Relaxed structures from a DFT study of a free-standing (101) film of 10 cation layers cut from tetragonal (P42/nmc) HfO2; indexed on a 3.6 × 3.6 × 5.2 Å cell, bare

They can include metastable forms, forms that only their symmetry keeps from distorting, and reference structures, such as a clean host or a free molecule. Many lattices were held, and may come from another functional. Learned potentials proposed many of the starting structures, and made any amorphous part.

A film (40 Hf and 80 O atoms), relaxed in r2SCAN+rVV10:
120
Lattice="7.1306 0 0 3.5653 6.2695 0 0 0 42" pbc="T T F"
O 3.561 0.261 7.01
O 7.127 0.261 7.01
O 5.342 3.686 7.194
O 8.907 3.686 7.194
Hf 3.559 4.633 7.828
Hf 7.125 4.634 7.828
Hf 1.774 1.413 7.925
Hf 5.339 1.413 7.925
O 3.558 2.312 8.503
O 7.124 2.312 8.503
O 5.343 5.802 8.731
O 8.908 5.802 8.731
O 3.56 4.434 9.893
O 7.126 4.434 9.893
O 1.776 1.648 10.129
O 5.342 1.648 10.129
Hf 3.559 2.546 10.724
Hf 7.124 2.546 10.723
Hf 5.342 5.647 10.78
Hf 8.907 5.647 10.78
O 3.559 0.255 11.359
O 7.125 0.255 11.359
O 5.342 3.758 11.611
O 8.908 3.758 11.611
O 3.56 2.359 12.805
O 7.125 2.359 12.805
O 5.342 5.883 13.087
O 8.907 5.883 13.087
Hf 3.56 0.49 13.669
Hf 7.125 0.49 13.669
Hf 5.342 3.606 13.683
Hf 8.907 3.606 13.683
O 3.559 4.465 14.271
O 7.125 4.465 14.271
O 1.777 1.735 14.549
O 5.342 1.735 14.549
O 3.56 0.316 15.731
O 7.125 0.316 15.731
O 5.342 3.857 16.012
O 8.907 3.857 16.012
Hf 1.777 1.576 16.609
Hf 5.342 1.576 16.609
Hf 3.559 4.716 16.599
Hf 7.125 4.716 16.599
O 3.559 2.432 17.196
O 7.125 2.432 17.196
O 5.342 5.976 17.479
O 8.907 5.976 17.479
O 3.559 4.552 18.659
O 7.125 4.551 18.659
O 1.776 1.828 18.943
O 5.342 1.828 18.943
Hf 3.559 2.684 19.532
Hf 7.124 2.684 19.532
Hf 5.342 5.815 19.537
Hf 8.907 5.815 19.537
O 3.559 0.401 20.125
O 7.124 0.401 20.125
O 5.342 3.947 20.41
O 8.907 3.947 20.41
O 3.559 2.522 21.59
O 7.125 2.522 21.59
O 5.342 6.068 21.875
O 8.907 6.068 21.875
Hf 3.559 0.654 22.463
Hf 7.125 0.654 22.463
Hf 5.342 3.785 22.468
Hf 8.908 3.785 22.468
O 3.56 4.641 23.057
O 7.125 4.641 23.057
O 1.777 1.917 23.342
O 5.342 1.917 23.342
O 3.56 0.492 24.521
O 7.125 0.492 24.521
O 5.342 4.036 24.804
O 8.908 4.036 24.804
Hf 1.777 1.752 25.401
Hf 5.342 1.752 25.401
Hf 3.56 4.893 25.391
Hf 7.125 4.893 25.391
O 3.56 2.612 25.988
O 7.125 2.612 25.988
O 5.342 6.152 26.27
O 8.907 6.152 26.27
O 3.559 4.733 27.452
O 7.125 4.733 27.452
O 1.777 2.003 27.729
O 5.342 2.003 27.729
Hf 3.559 2.862 28.317
Hf 7.124 2.862 28.317
Hf 5.342 5.978 28.331
Hf 8.907 5.978 28.331
O 3.559 0.585 28.913
O 7.124 0.585 28.913
O 5.341 4.109 29.195
O 8.907 4.109 29.195
O 3.559 2.71 30.39
O 7.124 2.711 30.39
O 5.342 6.213 30.641
O 8.907 6.213 30.641
Hf 3.559 0.822 31.22
Hf 7.125 0.822 31.22
Hf 5.342 3.922 31.277
Hf 8.907 3.922 31.277
O 3.559 4.82 31.872
O 7.125 4.82 31.872
O 1.776 2.034 32.107
O 5.341 2.034 32.107
O 3.559 0.666 33.269
O 7.124 0.666 33.269
O 5.342 4.156 33.497
O 8.907 4.156 33.497
Hf 3.56 5.056 34.075
Hf 7.125 5.056 34.075
Hf 1.776 1.835 34.172
Hf 5.341 1.835 34.172
O 3.559 2.782 34.807
O 7.124 2.782 34.806
O 5.341 6.208 34.99
O 8.906 6.208 34.99
